Relaxed structures from a DFT study of Al on Si's site at the threading edge (a-type) dislocation in SiC (P63mc)

They can include metastable forms and reference structures, such as a clean host or a free molecule. Learned potentials proposed many of the starting structures, and made any amorphous part.

The defect in the dipole's cell (AlC240Si239, charge -1), relaxed in r2SCAN:
480
Lattice="13.9724 -16.1839 0.0157 16.7774 16.1839 -0.0009 0 0 10.0766" pbc="T T T"
Si 3.008 -3.272 0.006
Si 8.905 -3.335 0.008
Si 11.855 -3.201 0.007
Si 9.949 -0.527 0.007
Si 16.023 -0.383 0.007
Si 26.494 -0.407 0.013
Si 23.333 -0.294 0.02
Si 4.047 2.11 0.009
Si 7.648 2.097 0.022
Si 10.849 2.24 0.003
Si 21.181 5.195 0.007
Si 13.58 7.722 0.01
Si 16.603 7.741 0.011
Si 15.132 10.382 0.011
Si 4.809 -0.773 0.076
Si 7.116 -0.805 0.112
Si 19.165 -0.248 0.071
C 19.712 2.603 1.842
C 14.841 -13.963 1.899
C 10.425 -11.252 1.889
C 13.494 -11.274 1.897
C 16.626 -11.309 1.907
C 8.999 -8.595 1.883
C 12.038 -8.607 1.892
C 15.117 -8.587 1.9
C 18.233 -8.563 1.906
C 21.33 -8.542 1.909
C 7.485 -6.011 1.876
C 10.506 -5.966 1.887
C 13.533 -5.906 1.895
C 16.622 -5.842 1.898
C 22.9 -5.762 1.907
C 19.763 -5.726 1.911
C 5.96 -3.472 1.85
C 8.911 -3.372 1.884
C 3.025 -3.262 1.888
C 11.856 -3.228 1.896
C 14.89 -3.166 1.897
C 18.026 -3.051 1.902
C 24.613 -3.08 1.909
C 21.386 -2.948 1.894
C 7.306 -0.768 1.934
C 4.681 -0.678 1.927
C 10.037 -0.551 1.886
C 1.837 -0.49 1.875
C 12.972 -0.459 1.89
C 15.98 -0.393 1.894
C 26.525 -0.411 1.902
C 29.589 -0.441 1.898
C 23.422 -0.313 1.903
C 18.964 -0.125 1.89
C 4.1 2.102 1.896
C 7.498 2.055 1.903
C 10.772 2.208 1.894
C 13.878 2.297 1.883
C 25.483 2.304 1.883
C 28.509 2.252 1.892
C 16.849 2.403 1.864
C 22.589 2.487 1.856
C 5.816 4.816 1.893
C 8.974 4.882 1.901
C 12.098 4.968 1.89
C 15.154 5.04 1.882
C 24.194 5.028 1.876
C 18.148 5.118 1.87
C 21.18 5.137 1.88
C 22.726 7.648 1.878
C 10.465 7.667 1.891
C 13.551 7.692 1.904
C 16.616 7.719 1.898
C 19.653 7.694 1.877
C 21.201 10.216 1.875
C 18.177 10.333 1.883
C 12.056 10.385 1.89
C 15.137 10.392 1.902
C 16.82 13.037 1.885
C 13.762 13.067 1.887
Si 13.205 -14.86 2.527
Si 11.917 -12.162 2.525
Si 15.016 -12.183 2.523
Si 10.499 -9.493 2.524
Si 13.565 -9.494 2.525
Si 16.671 -9.491 2.525
Si 19.789 -9.508 2.526
Si 9.001 -6.861 2.523
Si 5.945 -6.82 2.522
Si 12.032 -6.839 2.524
Si 15.098 -6.784 2.524
Si 18.218 -6.71 2.527
Si 21.33 -6.681 2.532
Si 7.455 -4.297 2.515
Si 4.449 -4.25 2.515
Si 10.425 -4.216 2.522
Si 13.415 -4.119 2.523
Si 16.516 -4.03 2.523
Si 26.142 -4.011 2.536
Si 22.973 -3.942 2.549
Si 19.727 -3.846 2.54
Si 5.981 -1.771 2.51
Si 8.733 -1.628 2.52
Si 3.192 -1.503 2.534
Si 11.574 -1.441 2.52
Si 14.562 -1.375 2.512
Si 24.904 -1.306 2.545
Si 27.999 -1.347 2.533
Si 17.68 -1.249 2.5
Si 5.7 0.983 2.472
Si 9.281 1.169 2.505
Si 2.366 1.256 2.505
Si 12.439 1.319 2.512
Si 15.473 1.392 2.507
Si 23.921 1.445 2.535
Si 26.918 1.356 2.529
Si 18.394 1.536 2.48
Si 4.207 3.917 2.501
Si 7.418 3.894 2.5
Si 10.592 4.015 2.51
Si 13.681 4.093 2.514
Si 25.645 4.071 2.523
Si 16.694 4.168 2.509
Si 22.657 4.231 2.529
Si 19.665 4.306 2.525
Si 8.929 6.722 2.516
Si 12.031 6.772 2.522
Si 15.099 6.816 2.527
Si 18.127 6.849 2.523
Si 24.232 6.763 2.522
Si 21.18 6.851 2.523
Si 19.661 9.416 2.521
Si 10.486 9.487 2.52
Si 13.59 9.482 2.529
Si 16.635 9.475 2.529
Si 18.266 12.079 2.522
Si 15.257 12.154 2.523
Si 17.062 14.806 2.516
Si 21.103 1.826 2.648
Si 21.886 -1.259 2.66
C 5.961 -1.86 4.327
C 13.257 -14.861 4.426
C 11.941 -12.168 4.42
C 15.034 -12.185 4.423
C 10.508 -9.502 4.415
C 13.574 -9.5 4.421
C 16.675 -9.493 4.428
C 19.788 -9.523 4.434
C 9.005 -6.871 4.406
C 12.031 -6.851 4.416
C 5.945 -6.83 4.402
C 15.093 -6.791 4.425
C 18.217 -6.716 4.434
C 21.327 -6.694 4.439
C 4.445 -4.277 4.388
C 7.457 -4.327 4.391
C 10.421 -4.242 4.405
C 13.394 -4.135 4.418
C 16.497 -4.041 4.429
C 26.165 -4.017 4.437
C 19.735 -3.834 4.444
C 8.759 -1.706 4.401
C 3.237 -1.523 4.408
C 11.53 -1.47 4.414
C 14.506 -1.404 4.41
C 28.06 -1.351 4.426
C 17.604 -1.304 4.396
C 21.972 -1.286 4.406
C 24.98 -1.307 4.429
C 5.649 1.06 4.416
C 9.255 1.169 4.422
C 2.406 1.263 4.416
C 12.383 1.305 4.418
C 15.41 1.379 4.412
C 23.974 1.422 4.413
C 26.972 1.351 4.421
C 18.312 1.573 4.393
C 21.127 1.681 4.385
C 4.209 3.925 4.411
C 7.406 3.864 4.414
C 10.573 3.998 4.414
C 13.659 4.073 4.414
C 25.663 4.061 4.416
C 16.675 4.16 4.408
C 22.675 4.219 4.404
C 19.655 4.283 4.401
C 8.916 6.703 4.419
C 12.018 6.752 4.41
C 15.094 6.803 4.417
C 18.129 6.838 4.395
C 21.181 6.839 4.399
C 24.24 6.762 4.407
C 19.664 9.406 4.4
C 10.49 9.468 4.424
C 13.597 9.474 4.423
C 16.646 9.47 4.412
C 18.287 12.072 4.402
C 15.286 12.155 4.404
C 17.118 14.797 4.411
C 22.985 -3.98 4.457
Si 14.872 -13.971 5.046
Si 10.439 -11.262 5.045
Si 13.509 -11.282 5.044
Si 16.633 -11.315 5.04
Si 9.001 -8.602 5.044
Si 12.041 -8.616 5.044
Si 15.118 -8.594 5.043
Si 18.235 -8.574 5.045
Si 21.33 -8.556 5.048
Si 7.479 -6.031 5.042
Si 10.5 -5.982 5.044
Si 13.522 -5.916 5.043
Si 16.614 -5.851 5.045
Si 19.767 -5.738 5.045
Si 5.954 -3.52 5.046
Si 8.899 -3.426 5.049
Si 3.046 -3.28 5.036
Si 11.825 -3.244 5.042
Si 14.857 -3.179 5.042
Si 18.009 -3.069 5.048
Si 4.793 -0.699 5.002
Si 12.898 -0.469 5.046
Si 15.87 -0.377 5.045
Si 26.598 -0.422 5.048
Si 23.491 -0.345 5.028
Si 7.489 2.013 5.039
Si 4.101 2.113 5.022
Si 10.745 2.204 5.039
Si 28.547 2.241 5.048
Si 13.835 2.29 5.042
Si 25.516 2.288 5.048
Si 16.795 2.415 5.05
Si 22.597 2.462 5.031
Si 19.731 2.552 5.037
Si 5.816 4.803 5.03
Si 8.965 4.861 5.027
Si 12.086 4.959 5.037
Si 15.14 5.038 5.043
Si 24.201 5.025 5.044
Si 18.145 5.113 5.044
Si 21.177 5.116 5.032
Si 10.471 7.649 5.038
Si 22.72 7.637 5.041
Si 19.649 7.683 5.041
Si 21.195 10.201 5.041
Si 18.182 10.323 5.042
Si 12.076 10.374 5.044
Si 16.85 13.026 5.039
Si 13.803 13.06 5.039
Si 22.919 -5.786 5.056
Si 24.649 -3.086 5.052
Si 21.445 -2.939 5.064
Si 7.275 -1.027 5.098
Si 9.962 -0.566 5.063
Si 1.914 -0.501 5.057
Si 29.655 -0.452 5.053
Si 18.675 -0.057 5.105
Si 13.552 7.683 5.052
Si 16.619 7.712 5.052
Si 15.155 10.385 5.052
C 14.863 -13.964 6.941
C 13.502 -11.27 6.934
C 16.625 -11.307 6.935
C 10.438 -11.246 6.931
C 9.009 -8.578 6.924
C 12.041 -8.597 6.931
C 15.116 -8.586 6.936
C 18.231 -8.576 6.944
C 21.324 -8.552 6.947
C 7.487 -5.998 6.916
C 10.498 -5.947 6.925
C 13.524 -5.898 6.933
C 16.616 -5.847 6.942
C 19.754 -5.744 6.946
C 5.956 -3.497 6.907
C 8.874 -3.353 6.914
C 3.044 -3.276 6.905
C 11.819 -3.221 6.926
C 14.865 -3.165 6.932
C 18.009 -3.069 6.943
C 24.598 -3.066 6.95
C 5.135 -0.783 6.875
C 6.774 -0.809 6.888
C 9.806 -0.555 6.94
C 2.041 -0.502 6.939
C 12.87 -0.468 6.932
C 15.908 -0.409 6.925
C 26.597 -0.409 6.938
C 29.678 -0.443 6.941
C 18.945 -0.306 6.889
C 23.553 -0.338 6.914
C 4.104 2.116 6.926
C 7.58 2.087 6.936
C 10.788 2.219 6.935
C 13.872 2.292 6.932
C 25.515 2.305 6.933
C 28.538 2.251 6.936
C 16.859 2.371 6.929
C 22.629 2.547 6.896
C 19.74 2.578 6.9
C 5.826 4.795 6.932
C 8.988 4.895 6.923
C 12.097 4.963 6.929
C 15.16 5.036 6.927
C 18.163 5.109 6.919
C 24.208 5.058 6.922
C 21.183 5.174 6.9
C 10.448 7.677 6.933
C 13.49 7.659 6.903
C 16.677 7.693 6.895
C 19.664 7.714 6.915
C 22.731 7.672 6.916
C 21.199 10.226 6.913
C 18.183 10.342 6.919
C 12.055 10.395 6.934
C 15.153 10.473 6.9
C 13.769 13.088 6.927
C 16.858 13.052 6.922
C 22.882 -5.746 6.956
C 21.318 -2.884 6.965
Si 4.58 -2.492 7.546
Si 22.331 0.845 7.536
Si 20.119 0.901 7.545
Si 21.194 3.481 7.548
Si 12.02 8.581 7.55
Si 18.137 8.586 7.549
Si 13.648 11.296 7.549
Si 16.693 11.273 7.549
Si 16.518 -13.11 7.568
Si 13.352 -13.049 7.567
Si 11.988 -10.369 7.565
Si 15.08 -10.389 7.564
Si 18.226 -10.431 7.566
Si 8.963 -10.313 7.565
Si 7.491 -7.713 7.563
Si 10.523 -7.703 7.564
Si 13.567 -7.69 7.564
Si 16.662 -7.67 7.564
Si 19.775 -7.613 7.566
Si 22.872 -7.595 7.573
Si 5.957 -5.181 7.563
Si 8.964 -5.098 7.567
Si 11.97 -5.005 7.562
Si 15.027 -4.964 7.562
Si 18.14 -4.887 7.563
Si 24.496 -4.871 7.569
Si 21.319 -4.781 7.571
Si 7.344 -2.547 7.569
Si 10.248 -2.333 7.564
Si 13.259 -2.256 7.561
Si 16.335 -2.198 7.561
Si 26.252 -2.184 7.568
Si 19.526 -2.075 7.554
Si 23.078 -2.082 7.569
Si 3.756 0.342 7.565
Si 8.089 0.336 7.586
Si 0.559 0.447 7.559
Si 11.23 0.449 7.569
Si 14.288 0.519 7.568
Si 25.152 0.538 7.567
Si 28.205 0.481 7.57
Si 17.278 0.617 7.577
Si 5.835 2.926 7.568
Si 9.121 3.09 7.557
Si 12.27 3.189 7.56
Si 27.068 3.173 7.567
Si 15.312 3.271 7.565
Si 24.125 3.326 7.56
Si 18.253 3.392 7.559
Si 7.385 5.772 7.553
Si 10.517 5.858 7.553
Si 13.597 5.927 7.55
Si 16.647 5.989 7.552
Si 19.657 5.998 7.557
Si 22.714 5.959 7.561
Si 21.193 8.513 7.559
Al 15.088 8.62 7.564
Si 19.723 11.159 7.557
Si 18.425 13.908 7.555
Si 15.38 13.963 7.552
C 8.952 -10.308 9.447
C 7.493 -7.696 9.443
C 5.963 -5.15 9.435
C 8.982 -5.08 9.449
C 4.525 -2.476 9.429
C 7.403 -2.506 9.434
C 3.569 0.37 9.435
C 8.289 0.374 9.442
C 11.345 0.471 9.449
C 17.443 0.613 9.443
C 20.405 0.896 9.429
C 22.036 0.857 9.429
C 15.358 3.278 9.445
C 24.093 3.328 9.433
C 18.291 3.395 9.424
C 21.198 3.531 9.415
C 16.652 5.986 9.443
C 19.662 6.015 9.437
C 22.718 5.977 9.438
C 21.196 8.526 9.441
C 18.137 8.603 9.445
C 19.715 11.169 9.446
C 18.376 13.918 9.446
C 15.332 13.972 9.449
C 14.434 -15.723 9.459
C 16.489 -13.1 9.472
C 13.316 -13.038 9.462
C 11.975 -10.36 9.457
C 15.07 -10.381 9.466
C 18.226 -10.431 9.473
C 10.524 -7.695 9.452
C 13.569 -7.679 9.46
C 16.665 -7.662 9.467
C 19.774 -7.601 9.474
C 22.873 -7.587 9.476
C 11.986 -4.988 9.457
C 15.044 -4.95 9.461
C 18.151 -4.872 9.467
C 24.474 -4.859 9.472
C 21.314 -4.779 9.477
C 10.3 -2.308 9.453
C 13.312 -2.24 9.457
C 16.387 -2.181 9.462
C 26.204 -2.183 9.469
C 19.578 -2.054 9.479
C 23.023 -2.085 9.475
C 14.389 0.531 9.455
C 28.122 0.49 9.463
C 25.024 0.551 9.464
C 5.84 2.886 9.466
C 9.155 3.106 9.465
C 12.316 3.205 9.456
C 27.031 3.185 9.453
C 7.387 5.774 9.46
C 10.528 5.869 9.458
C 13.622 5.931 9.452
C 12.016 8.603 9.456
C 15.09 8.625 9.54
C 13.616 11.298 9.453
C 16.685 11.278 9.45
Si 14.811 -13.962 10.086
Si 13.481 -11.265 10.084
Si 16.61 -11.302 10.086
Si 10.415 -11.239 10.082
Si 8.997 -8.572 10.081
Si 12.035 -8.59 10.082
Si 15.112 -8.579 10.082
Si 18.234 -8.57 10.084
Si 21.334 -8.542 10.088
Si 7.484 -5.977 10.081
Si 10.505 -5.94 10.082
Si 13.534 -5.886 10.081
Si 16.627 -5.835 10.08
Si 19.757 -5.741 10.087
Si 22.887 -5.741 10.084
Si 5.955 -3.435 10.065
Si 14.902 -3.145 10.08
Si 24.574 -3.055 10.087
Si 18.045 -3.046 10.079
Si 21.323 -2.912 10.073
Si 1.904 -0.498 10.068
Si 12.963 -0.446 10.082
Si 29.592 -0.443 10.088
Si 13.932 2.312 10.075
Si 25.457 2.313 10.08
Si 28.485 2.254 10.084
Si 16.926 2.388 10.065
Si 22.562 2.533 10.063
Si 19.811 2.575 10.058
Si 5.829 4.796 10.07
Si 9.01 4.913 10.077
Si 12.132 4.998 10.074
Si 15.181 5.056 10.07
Si 18.175 5.129 10.071
Si 24.184 5.054 10.077
Si 10.48 7.689 10.072
Si 19.645 7.728 10.077
Si 22.725 7.683 10.079
Si 21.199 10.245 10.078
Si 18.166 10.342 10.074
Si 12.051 10.402 10.07
Si 16.81 13.041 10.075
Si 13.744 13.074 10.073

The defect in the dipole's cell (AlC240Si239, net moment 1 μB), relaxed in r2SCAN:
480
Lattice="13.9724 -16.1839 0.0157 16.7774 16.1839 -0.0009 0 0 10.0766" pbc="T T T"
Si 19.75 -5.753 0.014
Si 3.005 -3.269 0.006
Si 8.902 -3.331 0.009
Si 11.852 -3.2 0.008
Si 24.558 -3.044 0.014
Si 21.306 -2.933 0.016
Si 9.948 -0.524 0.007
Si 12.965 -0.448 0.008
Si 16.027 -0.392 0.014
Si 26.491 -0.4 0.015
Si 23.339 -0.279 0.041
Si 4.048 2.109 0.01
Si 7.651 2.097 0.023
Si 10.853 2.241 0.004
Si 9.011 4.912 0.002
Si 21.187 5.198 0.006
Si 16.804 13.047 0
Si 4.804 -0.772 0.077
Si 7.111 -0.802 0.11
Si 19.178 -0.267 0.071
C 5.955 -3.472 1.849
C 22.619 2.528 1.85
C 19.73 2.592 1.844
C 14.842 -13.966 1.899
C 13.496 -11.274 1.897
C 16.627 -11.315 1.908
C 10.432 -11.244 1.888
C 9.002 -8.587 1.882
C 12.039 -8.603 1.892
C 15.116 -8.59 1.9
C 18.23 -8.573 1.907
C 21.331 -8.545 1.91
C 7.483 -6.008 1.876
C 10.504 -5.96 1.887
C 13.53 -5.904 1.896
C 16.615 -5.849 1.9
C 22.888 -5.752 1.909
C 19.745 -5.75 1.914
C 8.907 -3.364 1.884
C 3.018 -3.264 1.888
C 11.853 -3.224 1.896
C 14.886 -3.168 1.899
C 18.016 -3.067 1.905
C 24.585 -3.064 1.907
C 21.32 -2.99 1.888
C 7.296 -0.761 1.935
C 4.674 -0.682 1.927
C 1.831 -0.494 1.875
C 10.037 -0.545 1.887
C 12.98 -0.458 1.893
C 16.003 -0.398 1.902
C 26.516 -0.407 1.903
C 29.583 -0.443 1.898
C 19.053 -0.178 1.923
C 23.428 -0.243 1.899
C 4.105 2.097 1.897
C 7.508 2.057 1.905
C 10.783 2.213 1.895
C 13.891 2.296 1.887
C 25.498 2.324 1.88
C 28.514 2.254 1.891
C 16.874 2.384 1.87
C 5.82 4.813 1.894
C 8.98 4.885 1.902
C 12.106 4.974 1.893
C 15.163 5.033 1.884
C 24.205 5.044 1.875
C 18.153 5.114 1.874
C 21.182 5.143 1.879
C 10.467 7.675 1.894
C 13.561 7.701 1.888
C 16.608 7.721 1.883
C 19.648 7.696 1.879
C 22.723 7.653 1.877
C 21.197 10.217 1.875
C 18.172 10.332 1.883
C 12.046 10.395 1.889
C 15.132 10.38 1.886
C 16.81 13.032 1.887
C 13.751 13.066 1.888
Si 13.206 -14.86 2.526
Si 11.92 -12.16 2.524
Si 15.017 -12.185 2.523
Si 10.502 -9.487 2.524
Si 13.565 -9.494 2.526
Si 16.669 -9.497 2.526
Si 19.788 -9.512 2.526
Si 9.001 -6.855 2.523
Si 5.946 -6.816 2.522
Si 12.03 -6.836 2.525
Si 15.093 -6.788 2.526
Si 18.209 -6.724 2.527
Si 21.32 -6.681 2.529
Si 7.453 -4.293 2.515
Si 4.446 -4.248 2.515
Si 10.421 -4.211 2.522
Si 13.411 -4.119 2.525
Si 16.508 -4.04 2.526
Si 26.115 -3.993 2.533
Si 19.724 -3.871 2.53
Si 22.915 -3.903 2.529
Si 5.976 -1.772 2.51
Si 8.728 -1.619 2.521
Si 3.187 -1.503 2.534
Si 11.575 -1.439 2.521
Si 14.571 -1.379 2.517
Si 17.7 -1.272 2.507
Si 24.853 -1.277 2.531
Si 27.986 -1.342 2.53
Si 5.711 0.976 2.471
Si 9.289 1.177 2.506
Si 2.367 1.255 2.505
Si 12.447 1.318 2.515
Si 15.486 1.383 2.511
Si 26.921 1.361 2.524
Si 18.426 1.509 2.491
Si 23.941 1.461 2.52
Si 4.209 3.913 2.501
Si 7.422 3.894 2.501
Si 10.596 4.018 2.512
Si 13.685 4.088 2.515
Si 25.656 4.082 2.52
Si 16.705 4.154 2.511
Si 19.676 4.301 2.523
Si 22.671 4.255 2.527
Si 8.928 6.724 2.516
Si 12.033 6.781 2.517
Si 15.099 6.811 2.518
Si 18.125 6.848 2.519
Si 24.237 6.774 2.521
Si 21.18 6.855 2.523
Si 19.661 9.419 2.521
Si 10.469 9.503 2.516
Si 13.578 9.491 2.517
Si 16.634 9.476 2.52
Si 18.262 12.082 2.521
Si 15.246 12.152 2.518
Si 17.055 14.806 2.516
Al 21.558 -1.081 2.581
Si 21.153 1.855 2.63
C 5.955 -1.862 4.327
C 13.257 -14.865 4.425
C 11.941 -12.168 4.42
C 15.035 -12.188 4.424
C 10.507 -9.498 4.415
C 13.572 -9.501 4.421
C 16.674 -9.498 4.429
C 19.791 -9.523 4.435
C 9.002 -6.868 4.406
C 5.942 -6.828 4.402
C 12.027 -6.849 4.416
C 15.088 -6.795 4.426
C 18.211 -6.723 4.435
C 21.322 -6.687 4.438
C 4.44 -4.277 4.388
C 7.453 -4.324 4.391
C 10.416 -4.237 4.405
C 13.389 -4.135 4.42
C 16.488 -4.049 4.431
C 26.149 -4.009 4.435
C 22.959 -3.927 4.447
C 19.72 -3.84 4.447
C 8.752 -1.696 4.401
C 3.23 -1.526 4.408
C 11.528 -1.467 4.416
C 14.505 -1.406 4.414
C 28.048 -1.356 4.424
C 17.598 -1.318 4.401
C 24.952 -1.303 4.423
C 5.657 1.055 4.416
C 9.263 1.177 4.423
C 2.407 1.259 4.416
C 12.39 1.307 4.42
C 26.974 1.35 4.418
C 15.418 1.375 4.416
C 23.985 1.431 4.409
C 18.325 1.554 4.401
C 21.152 1.665 4.372
C 4.213 3.922 4.412
C 7.412 3.868 4.416
C 10.581 4.007 4.416
C 13.663 4.075 4.416
C 25.666 4.067 4.415
C 16.681 4.152 4.41
C 22.676 4.223 4.403
C 19.665 4.267 4.401
C 8.922 6.709 4.419
C 12.029 6.769 4.417
C 15.094 6.801 4.413
C 18.121 6.835 4.403
C 21.176 6.839 4.4
C 24.238 6.765 4.406
C 19.659 9.405 4.399
C 10.476 9.489 4.422
C 13.589 9.479 4.415
C 16.642 9.466 4.407
C 15.275 12.14 4.41
C 18.281 12.07 4.401
C 17.109 14.79 4.411
C 21.89 -1.223 4.494
Si 14.873 -13.972 5.047
Si 10.442 -11.259 5.044
Si 13.509 -11.283 5.044
Si 16.633 -11.318 5.041
Si 9.001 -8.598 5.043
Si 12.04 -8.614 5.044
Si 15.116 -8.598 5.044
Si 18.233 -8.578 5.046
Si 21.33 -8.551 5.048
Si 7.478 -6.028 5.042
Si 10.497 -5.978 5.044
Si 13.518 -5.918 5.044
Si 16.607 -5.859 5.047
Si 19.755 -5.74 5.047
Si 5.95 -3.519 5.046
Si 8.894 -3.419 5.048
Si 3.043 -3.28 5.035
Si 11.822 -3.242 5.043
Si 14.853 -3.185 5.045
Si 24.631 -3.071 5.049
Si 4.787 -0.701 5.002
Si 12.897 -0.47 5.049
Si 26.584 -0.42 5.043
Si 23.483 -0.326 5.039
Si 7.497 2.017 5.04
Si 4.105 2.111 5.023
Si 10.751 2.209 5.04
Si 28.548 2.241 5.046
Si 13.84 2.287 5.044
Si 25.524 2.294 5.047
Si 19.742 2.531 5.041
Si 22.619 2.468 5.033
Si 5.818 4.804 5.031
Si 8.968 4.865 5.028
Si 12.091 4.965 5.036
Si 15.144 5.029 5.039
Si 24.207 5.029 5.043
Si 18.151 5.101 5.042
Si 21.181 5.116 5.033
Si 22.719 7.639 5.04
Si 10.466 7.665 5.034
Si 13.56 7.694 5.037
Si 16.61 7.713 5.038
Si 19.648 7.685 5.038
Si 21.194 10.202 5.04
Si 18.183 10.325 5.036
Si 12.06 10.386 5.037
Si 15.146 10.373 5.037
Si 16.844 13.024 5.036
Si 13.789 13.06 5.034
Si 22.898 -5.758 5.051
Si 18 -3.086 5.052
Si 21.406 -2.928 5.097
Si 7.265 -1.018 5.096
Si 9.96 -0.562 5.064
Si 1.908 -0.503 5.057
Si 29.647 -0.452 5.052
Si 15.867 -0.384 5.052
Si 18.655 -0.078 5.127
Si 16.804 2.403 5.054
C 14.863 -13.967 6.941
C 13.503 -11.271 6.934
C 16.626 -11.31 6.936
C 10.44 -11.244 6.929
C 9.006 -8.574 6.923
C 12.04 -8.595 6.931
C 15.115 -8.588 6.937
C 18.232 -8.581 6.945
C 21.332 -8.551 6.947
C 7.484 -5.996 6.916
C 10.495 -5.944 6.925
C 13.521 -5.898 6.934
C 16.612 -5.852 6.943
C 19.747 -5.751 6.947
C 5.951 -3.497 6.907
C 3.037 -3.278 6.905
C 8.87 -3.348 6.914
C 11.816 -3.218 6.927
C 14.861 -3.166 6.935
C 18.002 -3.076 6.947
C 24.589 -3.061 6.949
C 5.13 -0.783 6.875
C 6.771 -0.807 6.889
C 2.032 -0.508 6.939
C 9.807 -0.548 6.941
C 12.872 -0.466 6.934
C 15.912 -0.41 6.933
C 26.597 -0.417 6.934
C 29.674 -0.45 6.94
C 18.945 -0.312 6.904
C 23.558 -0.328 6.924
C 4.106 2.114 6.926
C 7.586 2.09 6.937
C 10.798 2.229 6.936
C 28.541 2.249 6.935
C 13.879 2.294 6.935
C 25.521 2.307 6.931
C 16.868 2.366 6.935
C 19.746 2.577 6.9
C 22.633 2.552 6.895
C 5.83 4.795 6.933
C 8.995 4.9 6.924
C 12.111 4.985 6.928
C 15.165 5.034 6.927
C 18.159 5.119 6.918
C 24.209 5.062 6.92
C 21.182 5.177 6.9
C 10.468 7.683 6.93
C 13.565 7.707 6.928
C 16.612 7.728 6.921
C 19.645 7.713 6.913
C 22.723 7.674 6.915
C 21.194 10.226 6.913
C 18.179 10.34 6.916
C 12.049 10.4 6.931
C 15.142 10.387 6.924
C 16.842 13.035 6.92
C 13.772 13.069 6.924
C 22.876 -5.737 6.951
C 21.298 -2.892 6.989
Si 4.576 -2.491 7.546
Si 22.339 0.853 7.546
Si 21.2 3.483 7.548
Si 16.519 -13.112 7.569
Si 13.354 -13.049 7.567
Si 11.99 -10.367 7.564
Si 15.081 -10.391 7.565
Si 18.227 -10.435 7.567
Si 8.967 -10.309 7.564
Si 7.489 -7.71 7.562
Si 10.523 -7.7 7.564
Si 13.567 -7.69 7.564
Si 16.66 -7.674 7.566
Si 19.774 -7.617 7.568
Si 22.875 -7.588 7.571
Si 5.955 -5.18 7.563
Si 8.962 -5.094 7.567
Si 11.968 -5.004 7.563
Si 15.023 -4.968 7.565
Si 18.133 -4.895 7.567
Si 24.481 -4.86 7.57
Si 21.305 -4.787 7.579
Si 7.34 -2.545 7.569
Si 10.246 -2.33 7.564
Si 13.257 -2.258 7.563
Si 16.332 -2.206 7.566
Si 26.246 -2.188 7.568
Si 19.517 -2.089 7.569
Si 23.068 -2.075 7.582
Si 3.753 0.341 7.566
Si 8.088 0.337 7.586
Si 0.555 0.446 7.56
Si 11.233 0.453 7.57
Si 14.29 0.515 7.572
Si 25.159 0.542 7.57
Si 28.203 0.48 7.569
Si 17.285 0.608 7.59
Si 20.125 0.896 7.552
Si 5.838 2.926 7.57
Si 9.126 3.093 7.559
Si 12.279 3.194 7.562
Si 27.074 3.176 7.566
Si 15.319 3.262 7.569
Si 24.134 3.33 7.558
Si 18.258 3.391 7.561
Si 7.388 5.773 7.554
Si 10.52 5.863 7.555
Si 13.614 5.921 7.558
Si 16.642 5.978 7.56
Si 19.66 5.998 7.559
Si 22.717 5.961 7.56
Si 21.188 8.514 7.559
Si 12.017 8.601 7.556
Si 15.095 8.617 7.557
Si 18.14 8.598 7.557
Si 19.725 11.162 7.557
Si 13.628 11.29 7.555
Si 16.699 11.267 7.556
Si 18.418 13.903 7.555
Si 15.373 13.962 7.554
C 8.956 -10.302 9.445
C 7.492 -7.693 9.442
C 5.96 -5.149 9.434
C 8.98 -5.076 9.449
C 4.52 -2.476 9.429
C 7.399 -2.503 9.434
C 3.564 0.368 9.435
C 8.288 0.375 9.442
C 20.41 0.892 9.434
C 22.043 0.869 9.432
C 15.368 3.274 9.45
C 24.101 3.336 9.429
C 18.297 3.392 9.426
C 21.201 3.535 9.414
C 16.655 5.982 9.444
C 19.663 6.016 9.438
C 22.72 5.98 9.437
C 21.193 8.527 9.441
C 15.093 8.624 9.449
C 18.136 8.605 9.444
C 19.711 11.169 9.446
C 16.682 11.276 9.449
C 18.369 13.915 9.446
C 15.326 13.97 9.449
C 14.43 -15.725 9.459
C 16.49 -13.102 9.472
C 13.318 -13.037 9.461
C 11.978 -10.357 9.456
C 15.071 -10.383 9.466
C 18.227 -10.436 9.474
C 10.525 -7.691 9.451
C 13.569 -7.678 9.461
C 16.665 -7.667 9.468
C 19.772 -7.61 9.474
C 22.875 -7.586 9.475
C 11.985 -4.986 9.458
C 15.041 -4.952 9.463
C 18.146 -4.879 9.47
C 24.467 -4.855 9.471
C 21.306 -4.794 9.473
C 10.298 -2.305 9.453
C 13.31 -2.239 9.459
C 16.383 -2.185 9.465
C 26.198 -2.181 9.469
C 19.567 -2.063 9.483
C 23.01 -2.078 9.486
C 11.347 0.474 9.452
C 14.395 0.53 9.46
C 28.121 0.492 9.461
C 17.454 0.605 9.46
C 25.032 0.561 9.458
C 5.844 2.884 9.467
C 9.161 3.108 9.466
C 12.324 3.209 9.459
C 27.037 3.191 9.451
C 7.39 5.773 9.461
C 10.533 5.872 9.46
C 13.629 5.93 9.453
C 12.016 8.608 9.455
C 13.61 11.298 9.451
Si 14.812 -13.962 10.086
Si 13.483 -11.264 10.084
Si 16.61 -11.305 10.087
Si 10.421 -11.234 10.081
Si 8.999 -8.567 10.081
Si 12.036 -8.588 10.082
Si 15.112 -8.581 10.084
Si 18.232 -8.577 10.085
Si 21.332 -8.544 10.088
Si 7.484 -5.974 10.081
Si 10.504 -5.937 10.082
Si 13.532 -5.886 10.082
Si 16.623 -5.841 10.083
Si 22.876 -5.739 10.088
Si 5.952 -3.433 10.064
Si 14.897 -3.149 10.083
Si 18.037 -3.056 10.084
Si 1.9 -0.496 10.069
Si 29.588 -0.439 10.088
Si 13.938 2.308 10.079
Si 25.466 2.32 10.079
Si 28.488 2.257 10.083
Si 16.937 2.379 10.071
Si 22.574 2.545 10.06
Si 19.821 2.571 10.057
Si 5.83 4.793 10.071
Si 12.131 4.997 10.077
Si 15.187 5.047 10.076
Si 18.184 5.123 10.073
Si 24.192 5.061 10.075
Si 10.474 7.691 10.074
Si 13.568 7.717 10.075
Si 16.616 7.734 10.076
Si 19.65 7.728 10.079
Si 22.728 7.686 10.079
Si 21.199 10.247 10.078
Si 18.168 10.346 10.078
Si 12.038 10.411 10.073
Si 15.129 10.397 10.075
Si 13.735 13.082 10.074
